Relaxed structures from a DFT study of SiI2N(C(CH3)(NCH3))(CH3) adsorbed on Si-terminated NiSi2(111)

They can include metastable forms and reference structures, such as a clean host or a free molecule. Learned potentials proposed many of the starting structures, and made any amorphous part.

A slab (C4H9I2N2Ni36Si73), relaxed in rev-vdW-DF2 with the first 54 atoms held:
126
Lattice="11.5344 0 0 -5.7672 9.9891 0 0 0 30" pbc="T T F"
Si 0 2.22 6
Si 3.845 2.22 6
Si 7.69 2.22 6
Si -1.922 5.55 6
Si 1.922 5.55 6
Si 5.767 5.55 6
Si -3.845 8.879 6
Si 0 8.879 6
Si 3.845 8.879 6
Ni 1.922 1.11 6.785
Ni 5.767 1.11 6.785
Ni 9.612 1.11 6.785
Ni 0 4.44 6.785
Ni 3.845 4.44 6.785
Ni 7.69 4.44 6.785
Ni -1.922 7.769 6.785
Ni 1.922 7.769 6.785
Ni 5.767 7.769 6.785
Si 0 0 7.57
Si 3.845 0 7.57
Si 7.69 0 7.57
Si -1.922 3.33 7.57
Si 1.922 3.33 7.57
Si 5.767 3.33 7.57
Si -3.845 6.659 7.57
Si 0 6.659 7.57
Si 3.845 6.659 7.57
Si 1.922 1.11 9.139
Si 5.767 1.11 9.139
Si 9.612 1.11 9.139
Si 0 4.44 9.139
Si 3.845 4.44 9.139
Si 7.69 4.44 9.139
Si -1.922 7.769 9.139
Si 1.922 7.769 9.139
Si 5.767 7.769 9.139
Ni 0 0 9.924
Ni 3.845 0 9.924
Ni 7.69 0 9.924
Ni -1.922 3.33 9.924
Ni 1.922 3.33 9.924
Ni 5.767 3.33 9.924
Ni -3.845 6.659 9.924
Ni 0 6.659 9.924
Ni 3.845 6.659 9.924
Si 0 2.22 10.709
Si 3.845 2.22 10.709
Si 7.69 2.22 10.709
Si -1.922 5.55 10.709
Si 1.922 5.55 10.709
Si 5.767 5.55 10.709
Si -3.845 8.879 10.709
Si 0 8.879 10.709
Si 3.845 8.879 10.709
Si -1.892 3.319 12.268
Si 1.957 3.313 12.275
Si 5.801 3.318 12.273
Si -3.823 6.644 12.279
Si 0.04 6.636 12.273
Si 3.876 6.634 12.281
Si -5.733 9.968 12.27
Si -1.882 9.983 12.279
Si 1.959 9.968 12.271
Ni 0.028 2.2 13.039
Ni 7.728 2.203 13.046
Ni 0.042 8.85 13.05
Ni 3.886 2.226 13.084
Ni -1.892 5.542 13.051
Ni 1.963 5.52 13.08
Ni 5.791 5.52 13.095
Ni -3.798 8.868 13.057
Ni 3.88 8.858 13.053
Si 1.959 1.103 13.845
Si 5.807 1.082 13.814
Si 9.655 1.083 13.836
Si 0.028 4.418 13.838
Si 7.733 4.422 13.838
Si 5.81 7.754 13.835
Si 3.875 4.433 13.944
Si 1.969 7.743 13.865
Si -1.877 7.753 13.862
Si 0.043 2.181 15.408
Si 7.779 2.179 15.405
Si -1.88 5.537 15.437
Si 0.072 8.837 15.432
Si -3.776 8.855 15.438
Si 3.912 8.853 15.448
Si 3.916 2.229 15.466
Si 1.948 5.51 15.481
Si 5.819 5.504 15.497
Ni 1.988 1.102 16.138
Ni 5.836 1.078 16.09
Ni 9.681 1.075 16.146
Ni 0.021 4.405 16.127
Ni 7.753 4.399 16.131
Ni 5.838 7.74 16.112
Ni -1.849 7.746 16.173
Ni 2 7.727 16.168
Ni 3.856 4.462 16.334
Si 5.908 3.241 16.934
Si -1.875 3.295 16.877
Si -3.778 6.631 16.908
Si 0.07 6.625 16.932
Si -5.69 9.957 16.877
Si -1.851 9.971 16.887
Si 1.967 9.975 16.851
Si 1.878 3.282 16.954
Si 3.914 6.692 17.027
Si 4.247 4.084 18.547
N 4.218 7.064 18.832
H 4.06 9.192 19.02
H 2.53 8.266 19.067
N 5.433 5.179 19.426
C 3.581 8.266 19.384
C 5.186 6.488 19.562
H 7.533 5.037 19.695
I 1.928 4.907 19.825
I 4.191 1.886 19.872
H 6.629 3.521 19.892
C 6.606 4.596 20.095
H 5.87 8.375 20.341
H 7.066 7.065 20.391
C 6 7.304 20.521
H 3.6 8.243 20.48
H 6.556 4.745 21.184
H 5.737 7.077 21.567

A slab (C4H9I2N2Ni36Si73), relaxed in rev-vdW-DF2 with the first 54 atoms held:
126
Lattice="11.5344 0 0 -5.7672 9.9891 0 0 0 30" pbc="T T F"
Si 0 2.22 6
Si 3.845 2.22 6
Si 7.69 2.22 6
Si -1.922 5.55 6
Si 1.922 5.55 6
Si 5.767 5.55 6
Si -3.845 8.879 6
Si 0 8.879 6
Si 3.845 8.879 6
Ni 1.922 1.11 6.785
Ni 5.767 1.11 6.785
Ni 9.612 1.11 6.785
Ni 0 4.44 6.785
Ni 3.845 4.44 6.785
Ni 7.69 4.44 6.785
Ni -1.922 7.769 6.785
Ni 1.922 7.769 6.785
Ni 5.767 7.769 6.785
Si 0 0 7.57
Si 3.845 0 7.57
Si 7.69 0 7.57
Si -1.922 3.33 7.57
Si 1.922 3.33 7.57
Si 5.767 3.33 7.57
Si -3.845 6.659 7.57
Si 0 6.659 7.57
Si 3.845 6.659 7.57
Si 1.922 1.11 9.139
Si 5.767 1.11 9.139
Si 9.612 1.11 9.139
Si 0 4.44 9.139
Si 3.845 4.44 9.139
Si 7.69 4.44 9.139
Si -1.922 7.769 9.139
Si 1.922 7.769 9.139
Si 5.767 7.769 9.139
Ni 0 0 9.924
Ni 3.845 0 9.924
Ni 7.69 0 9.924
Ni -1.922 3.33 9.924
Ni 1.922 3.33 9.924
Ni 5.767 3.33 9.924
Ni -3.845 6.659 9.924
Ni 0 6.659 9.924
Ni 3.845 6.659 9.924
Si 0 2.22 10.709
Si 3.845 2.22 10.709
Si 7.69 2.22 10.709
Si -1.922 5.55 10.709
Si 1.922 5.55 10.709
Si 5.767 5.55 10.709
Si -3.845 8.879 10.709
Si 0 8.879 10.709
Si 3.845 8.879 10.709
Si -1.887 3.314 12.275
Si 1.954 3.313 12.278
Si 5.803 3.311 12.273
Si -3.804 6.636 12.267
Si 0.037 6.645 12.277
Si 3.878 6.642 12.276
Si -5.736 9.967 12.275
Si -1.889 9.968 12.276
Si 1.956 9.969 12.274
Ni -3.809 8.843 13.047
Ni 0.03 2.199 13.057
Ni 3.884 2.203 13.06
Ni 7.726 2.201 13.062
Ni -1.877 5.535 13.077
Ni 1.958 5.532 13.066
Ni 5.811 5.533 13.054
Ni 0.034 8.86 13.063
Ni 3.88 8.857 13.064
Si 1.961 1.075 13.813
Si 3.889 4.423 13.83
Si 7.735 4.421 13.847
Si 5.807 1.083 13.852
Si 9.649 1.084 13.855
Si 0.045 4.415 13.859
Si 5.806 7.749 13.854
Si -1.881 7.758 13.875
Si 1.958 7.754 13.859
Si 0.033 2.172 15.445
Si 3.894 2.185 15.447
Si 7.748 2.185 15.438
Si 5.832 5.522 15.426
Si -3.8 8.833 15.44
Si -1.841 5.537 15.459
Si 1.983 5.544 15.457
Si 3.903 8.847 15.452
Si 0.059 8.851 15.465
Ni 1.965 1.052 16.084
Ni 3.913 4.413 16.126
Ni 5.808 1.082 16.162
Ni 9.653 1.072 16.171
Ni 0.076 4.403 16.167
Ni 7.769 4.412 16.153
Ni 5.818 7.728 16.165
Ni -1.863 7.772 16.19
Ni 1.982 7.751 16.169
Si 1.999 3.26 16.843
Si 5.833 3.306 16.825
Si -1.844 3.299 16.896
Si -3.787 6.631 16.869
Si 0.062 6.627 16.921
Si 3.899 6.617 16.903
Si -5.695 9.96 16.908
Si 1.963 9.966 16.901
Si 3.86 0.029 16.999
N 3.891 0.064 18.91
Si 2.475 2.885 19.103
H -2.924 8.25 19.056
H -1.192 8.063 19.392
N 4.191 2.311 19.49
C -2.059 8.728 19.537
C 4.502 1.004 19.645
H 4.927 4.284 19.605
H 6.161 3.031 19.82
H 6.556 0.914 20.137
C 5.126 3.307 20.058
I 0.938 1.312 20.318
I 2.17 5.059 20.347
C 5.593 0.631 20.602
H -2.283 8.847 20.605
H -0.139 9.542 20.776
H 4.999 3.395 21.149
H 5.516 1.16 21.562

A slab (C4H9I2N2Ni36Si73), relaxed in rev-vdW-DF2 with the first 54 atoms held:
126
Lattice="11.5344 0 0 -5.7672 9.9891 0 0 0 30" pbc="T T F"
Si 0 2.22 6
Si 3.845 2.22 6
Si 7.69 2.22 6
Si -1.922 5.55 6
Si 1.922 5.55 6
Si 5.767 5.55 6
Si -3.845 8.879 6
Si 0 8.879 6
Si 3.845 8.879 6
Ni 1.922 1.11 6.785
Ni 5.767 1.11 6.785
Ni 9.612 1.11 6.785
Ni 0 4.44 6.785
Ni 3.845 4.44 6.785
Ni 7.69 4.44 6.785
Ni -1.922 7.769 6.785
Ni 1.922 7.769 6.785
Ni 5.767 7.769 6.785
Si 0 0 7.57
Si 3.845 0 7.57
Si 7.69 0 7.57
Si -1.922 3.33 7.57
Si 1.922 3.33 7.57
Si 5.767 3.33 7.57
Si -3.845 6.659 7.57
Si 0 6.659 7.57
Si 3.845 6.659 7.57
Si 1.922 1.11 9.139
Si 5.767 1.11 9.139
Si 9.612 1.11 9.139
Si 0 4.44 9.139
Si 3.845 4.44 9.139
Si 7.69 4.44 9.139
Si -1.922 7.769 9.139
Si 1.922 7.769 9.139
Si 5.767 7.769 9.139
Ni 0 0 9.924
Ni 3.845 0 9.924
Ni 7.69 0 9.924
Ni -1.922 3.33 9.924
Ni 1.922 3.33 9.924
Ni 5.767 3.33 9.924
Ni -3.845 6.659 9.924
Ni 0 6.659 9.924
Ni 3.845 6.659 9.924
Si 0 2.22 10.709
Si 3.845 2.22 10.709
Si 7.69 2.22 10.709
Si -1.922 5.55 10.709
Si 1.922 5.55 10.709
Si 5.767 5.55 10.709
Si -3.845 8.879 10.709
Si 0 8.879 10.709
Si 3.845 8.879 10.709
Si -1.891 3.31 12.274
Si 1.958 3.312 12.279
Si 5.799 3.314 12.274
Si -3.819 6.636 12.266
Si 0.034 6.642 12.276
Si 3.876 6.644 12.276
Si -5.734 9.969 12.277
Si -1.887 9.966 12.274
Si 1.955 9.968 12.274
Ni -3.809 8.842 13.047
Ni 0.033 2.203 13.061
Ni 3.886 2.199 13.057
Ni 7.724 2.201 13.062
Ni -1.894 5.532 13.053
Ni 1.96 5.533 13.065
Ni 5.795 5.535 13.077
Ni 0.037 8.856 13.066
Ni 3.882 8.86 13.063
Si 1.96 1.074 13.812
Si 0.033 4.424 13.829
Si 7.721 4.42 13.847
Si 5.807 1.084 13.854
Si 9.648 1.083 13.855
Si 3.878 4.415 13.859
Si -1.886 7.748 13.852
Si 1.964 7.754 13.86
Si 5.803 7.758 13.874
Si 0.061 2.185 15.45
Si 3.923 2.171 15.442
Si 7.744 2.185 15.438
Si -1.878 5.522 15.425
Si -3.778 8.832 15.438
Si 1.973 5.545 15.458
Si 5.796 5.536 15.458
Si 0.054 8.847 15.452
Si 3.897 8.852 15.468
Ni 1.992 1.051 16.083
Ni 0.043 4.415 16.125
Ni 5.838 1.072 16.17
Ni 9.683 1.083 16.167
Ni 3.881 4.402 16.167
Ni 7.722 4.413 16.152
Ni -1.861 7.728 16.165
Ni 1.975 7.752 16.172
Ni 5.821 7.771 16.187
Si -1.878 3.308 16.829
Si 1.956 3.259 16.842
Si 5.8 3.299 16.893
Si -3.792 6.63 16.867
Si 0.053 6.618 16.902
Si 3.893 6.628 16.921
Si -1.884 9.959 16.904
Si 1.992 9.967 16.904
Si 0.097 0.029 16.999
N 0.068 0.06 18.909
Si 1.47 2.885 19.1
H -4.636 8.255 19.051
H 5.169 8.053 19.393
N -0.243 2.305 19.492
C 6.03 8.725 19.535
C -0.545 0.995 19.648
H -0.986 4.274 19.617
H 9.319 3.016 19.827
C -1.182 3.295 20.066
H 8.94 0.903 20.164
I 3.014 1.321 20.318
I 1.77 5.063 20.339
C 9.909 0.615 20.614
H 6.257 8.845 20.602
H 4.109 9.524 20.779
H -1.054 3.377 21.157
H 9.999 1.135 21.578

A slab (C4H9I2N2Ni36Si73), relaxed in rev-vdW-DF2 with the first 54 atoms held:
126
Lattice="11.5344 0 0 -5.7672 9.9891 0 0 0 30" pbc="T T F"
Si 0 2.22 6
Si 3.845 2.22 6
Si 7.69 2.22 6
Si -1.922 5.55 6
Si 1.922 5.55 6
Si 5.767 5.55 6
Si -3.845 8.879 6
Si 0 8.879 6
Si 3.845 8.879 6
Ni 1.922 1.11 6.785
Ni 5.767 1.11 6.785
Ni 9.612 1.11 6.785
Ni 0 4.44 6.785
Ni 3.845 4.44 6.785
Ni 7.69 4.44 6.785
Ni -1.922 7.769 6.785
Ni 1.922 7.769 6.785
Ni 5.767 7.769 6.785
Si 0 0 7.57
Si 3.845 0 7.57
Si 7.69 0 7.57
Si -1.922 3.33 7.57
Si 1.922 3.33 7.57
Si 5.767 3.33 7.57
Si -3.845 6.659 7.57
Si 0 6.659 7.57
Si 3.845 6.659 7.57
Si 1.922 1.11 9.139
Si 5.767 1.11 9.139
Si 9.612 1.11 9.139
Si 0 4.44 9.139
Si 3.845 4.44 9.139
Si 7.69 4.44 9.139
Si -1.922 7.769 9.139
Si 1.922 7.769 9.139
Si 5.767 7.769 9.139
Ni 0 0 9.924
Ni 3.845 0 9.924
Ni 7.69 0 9.924
Ni -1.922 3.33 9.924
Ni 1.922 3.33 9.924
Ni 5.767 3.33 9.924
Ni -3.845 6.659 9.924
Ni 0 6.659 9.924
Ni 3.845 6.659 9.924
Si 0 2.22 10.709
Si 3.845 2.22 10.709
Si 7.69 2.22 10.709
Si -1.922 5.55 10.709
Si 1.922 5.55 10.709
Si 5.767 5.55 10.709
Si -3.845 8.879 10.709
Si 0 8.879 10.709
Si 3.845 8.879 10.709
Si -1.882 3.3 12.277
Si 1.952 3.311 12.281
Si 5.791 3.3 12.28
Si 0.04 6.645 12.262
Si -3.82 6.651 12.274
Si 3.869 6.661 12.276
Si -5.73 9.977 12.279
Si -1.888 9.967 12.281
Si 1.972 9.953 12.279
Ni 7.731 2.166 13.049
Ni -1.866 5.543 13.035
Ni 5.772 5.544 13.038
Ni 0.034 2.204 13.07
Ni 3.871 2.193 13.064
Ni 1.951 5.542 13.052
Ni 0.048 8.848 13.056
Ni -3.811 8.857 13.058
Ni 3.903 8.868 13.11
Si 7.724 4.422 13.649
Si 5.799 1.074 13.835
Si 0.041 4.42 13.849
Si 3.863 4.42 13.827
Si -1.883 7.754 13.849
Si 1.947 1.077 13.873
Si 9.665 1.097 13.915
Si 5.828 7.746 13.917
Si 1.975 7.753 13.877
Si -1.894 5.492 15.414
Si 1.948 5.523 15.435
Si 5.784 5.523 15.446
Si 0.064 8.825 15.437
Si 7.755 2.128 15.464
Si 0.059 2.192 15.486
Si 3.877 2.171 15.462
Si -3.78 8.847 15.465
Si 3.952 8.867 15.514
Ni 7.674 4.346 15.845
Ni 5.809 1.038 16.125
Ni 0.022 4.416 16.148
Ni 3.848 4.409 16.115
Ni -1.869 7.711 16.14
Ni 1.974 1.069 16.179
Ni 2.015 7.747 16.187
Ni 9.688 1.12 16.257
Ni 5.894 7.701 16.254
Si 5.806 3.307 16.795
Si 1.949 3.31 16.907
Si 0.063 6.639 16.864
Si 3.927 6.601 16.918
Si -1.871 9.922 16.9
Si 1.969 9.973 16.919
Si 9.519 3.465 16.986
Si 7.833 6.372 16.973
Si -5.692 9.945 16.96
N 8.204 5.636 18.555
C 8.896 4.339 18.792
Si 6.258 3.534 19.103
H -0.753 5.327 19.17
H 9.301 1.774 19.491
N 7.962 3.42 19.467
H -3.975 7.406 19.485
H -0.74 3.623 19.628
C -1.361 4.529 19.619
C -3.256 6.594 19.672
H -2.252 7.044 19.77
I 4.965 5.462 20.115
I 5.08 1.604 20.204
C 8.587 2.288 20.159
H 7.825 1.559 20.454
H 7.998 6.116 20.622
H -1.591 4.803 20.662
H 9.12 2.617 21.063

A slab (C4H9I2N2Ni36Si73), relaxed in rev-vdW-DF2 with the first 54 atoms held:
126
Lattice="11.5344 0 0 -5.7672 9.9891 0 0 0 30" pbc="T T F"
Si 0 2.22 6
Si 3.845 2.22 6
Si 7.69 2.22 6
Si -1.922 5.55 6
Si 1.922 5.55 6
Si 5.767 5.55 6
Si -3.845 8.879 6
Si 0 8.879 6
Si 3.845 8.879 6
Ni 1.922 1.11 6.785
Ni 5.767 1.11 6.785
Ni 9.612 1.11 6.785
Ni 0 4.44 6.785
Ni 3.845 4.44 6.785
Ni 7.69 4.44 6.785
Ni -1.922 7.769 6.785
Ni 1.922 7.769 6.785
Ni 5.767 7.769 6.785
Si 0 0 7.57
Si 3.845 0 7.57
Si 7.69 0 7.57
Si -1.922 3.33 7.57
Si 1.922 3.33 7.57
Si 5.767 3.33 7.57
Si -3.845 6.659 7.57
Si 0 6.659 7.57
Si 3.845 6.659 7.57
Si 1.922 1.11 9.139
Si 5.767 1.11 9.139
Si 9.612 1.11 9.139
Si 0 4.44 9.139
Si 3.845 4.44 9.139
Si 7.69 4.44 9.139
Si -1.922 7.769 9.139
Si 1.922 7.769 9.139
Si 5.767 7.769 9.139
Ni 0 0 9.924
Ni 3.845 0 9.924
Ni 7.69 0 9.924
Ni -1.922 3.33 9.924
Ni 1.922 3.33 9.924
Ni 5.767 3.33 9.924
Ni -3.845 6.659 9.924
Ni 0 6.659 9.924
Ni 3.845 6.659 9.924
Si 0 2.22 10.709
Si 3.845 2.22 10.709
Si 7.69 2.22 10.709
Si -1.922 5.55 10.709
Si 1.922 5.55 10.709
Si 5.767 5.55 10.709
Si -3.845 8.879 10.709
Si 0 8.879 10.709
Si 3.845 8.879 10.709
Si -1.886 3.312 12.274
Si 1.964 3.305 12.268
Si 5.799 3.31 12.273
Si -3.812 6.64 12.276
Si 0.033 6.637 12.275
Si 3.878 6.639 12.274
Si -5.734 9.97 12.277
Si -1.891 9.966 12.276
Si 1.952 9.969 12.277
Ni 0.049 2.205 13.051
Ni 3.884 2.192 13.08
Ni 7.724 2.203 13.053
Ni -1.884 5.529 13.063
Ni 1.961 5.518 13.055
Ni 5.799 5.529 13.062
Ni -3.812 8.859 13.063
Ni 0.033 8.855 13.061
Ni 3.877 8.855 13.063
Si 9.66 1.093 13.819
Si 7.725 4.419 13.844
Si 1.958 7.736 13.831
Si 1.957 1.081 13.871
Si 5.813 1.081 13.86
Si 0.042 4.415 13.851
Si 3.884 4.413 13.86
Si -1.892 7.748 13.854
Si 5.808 7.749 13.857
Si 0.068 2.198 15.44
Si 7.743 2.207 15.436
Si -1.863 5.516 15.444
Si 1.981 5.503 15.436
Si 5.816 5.523 15.44
Si 0.035 8.826 15.449
Si 3.902 2.167 15.463
Si -3.791 8.845 15.464
Si 3.892 8.85 15.455
Ni 9.678 1.102 16.096
Ni 1.974 7.718 16.122
Ni 1.962 1.061 16.182
Ni 5.841 1.058 16.167
Ni 0.065 4.413 16.161
Ni 3.905 4.392 16.173
Ni 7.736 4.421 16.153
Ni -1.877 7.726 16.166
Ni 5.81 7.757 16.166
Si -1.863 3.3 16.856
Si 1.974 3.283 16.894
Si 5.832 3.279 16.895
Si -3.807 6.627 16.879
Si 0.063 6.631 16.902
Si 3.895 6.623 16.878
Si 2.02 9.933 16.868
Si -1.858 9.954 16.905
Si 5.739 9.976 16.995
N 0.015 0.049 18.895
H -4.397 8.446 18.89
Si 2.652 9.87 19.153
H 2.139 0.016 19.282
C -4.534 9.396 19.429
N 9.634 1.187 19.604
C -0.57 0.989 19.661
H 8.119 2.653 19.657
H -1.774 3.29 19.841
H 0.435 2.826 20.024
C 9.096 2.462 20.117
I 3.576 7.757 20.174
H -4.67 9.16 20.494
I 6.39 0.335 20.58
C 0.253 1.872 20.553
H 1.233 1.432 20.759
H 8.963 2.427 21.21
H -0.252 2.098 21.5
